Relaxed surfaces of NaBi3O4Br2 (Cmcm)

Miller indices refer to the conventional cell with roughly a = 5.6 Å, b = 12.7 Å, c = 11.1 Å. A slab's termination, or an adsorbate's site, needn't be the most stable one. Unless it was free, the lattice is the bulk crystal's, which may come from another functional.

A (010) slab (12 Bi, 8 Br, 4 Na and 16 O atoms), relaxed in r2SCAN:
40
Lattice="5.5807 0 0 0 11.109 0 0 0 27.5615" pbc="T T F"
Br 2.79 8.337 7.711
Br 0 5.28 7.77
Bi 0 8.197 9.41
Bi 2.79 11.037 9.447
Na 0 2.942 9.529
Bi 2.79 5.625 9.513
O 1.451 1.37 10.549
O 4.13 1.37 10.549
O 1.324 9.81 10.463
O 4.256 9.81 10.463
O 1.337 6.914 10.621
O 4.244 6.914 10.621
O 1.469 4.228 10.748
O 4.111 4.228 10.748
Bi 0 0.06 11.63
Bi 2.79 2.773 11.75
Bi 0 5.537 11.79
Na 2.79 8.4 11.774
Br 2.79 11.039 13.678
Br 0 2.77 13.806
Br 0 8.324 13.755
Br 2.79 5.484 13.883
Na 2.79 2.845 15.787
Bi 2.79 8.327 15.811
Bi 0 11.091 15.772
Bi 0 5.614 15.932
O 1.469 9.783 16.813
O 4.111 9.783 16.813
O 1.337 1.359 16.941
O 4.244 1.359 16.941
O 1.451 6.924 17.012
O 4.13 6.924 17.012
O 1.324 4.256 17.099
O 4.256 4.256 17.099
Bi 2.79 0.071 18.048
Na 0 8.497 18.033
Bi 2.79 5.483 18.114
Bi 0 2.643 18.151
Br 0 10.835 19.791
Br 2.79 2.782 19.85

A (010) slab (12 Bi, 8 Br, 4 Na and 16 O atoms), relaxed in r2SCAN with the first 16 atoms held:
40
Lattice="5.5807 0 0 0 11.109 0 0 0 25.5797" pbc="T T F"
Br 2.79 0 11.799
Br 0 2.777 11.811
Br 2.79 5.555 11.799
Br 0 8.332 11.786
Na 2.79 2.777 13.768
Bi 0 5.583 13.865
Bi 2.79 8.332 13.854
Bi 0 11.081 13.865
O 1.453 6.896 14.939
O 4.127 6.896 14.939
O 1.453 9.768 14.939
O 4.127 9.768 14.939
O 1.337 1.341 15.017
O 4.244 1.341 15.017
O 1.337 4.213 15.017
O 4.244 4.213 15.017
Bi 2.79 5.572 7.832
Bi 0 8.332 7.826
Bi 2.79 11.092 7.832
Na 0 2.777 7.947
O 1.359 6.884 8.787
O 4.222 6.884 8.787
O 1.359 9.78 8.787
O 4.222 9.78 8.787
O 1.445 1.351 8.87
O 4.136 1.351 8.87
O 1.445 4.204 8.87
O 4.136 4.204 8.87
Bi 2.79 2.777 10.041
Bi 0 0.014 10.082
Bi 0 5.541 10.082
Na 2.79 8.332 10.2
Bi 2.79 0.026 16.223
Bi 0 2.777 16.198
Bi 2.79 5.528 16.223
Na 0 8.332 16.383
Br 2.79 8.332 17.722
Br 2.79 2.777 17.789
Br 0 5.558 17.852
Br 0 11.106 17.852
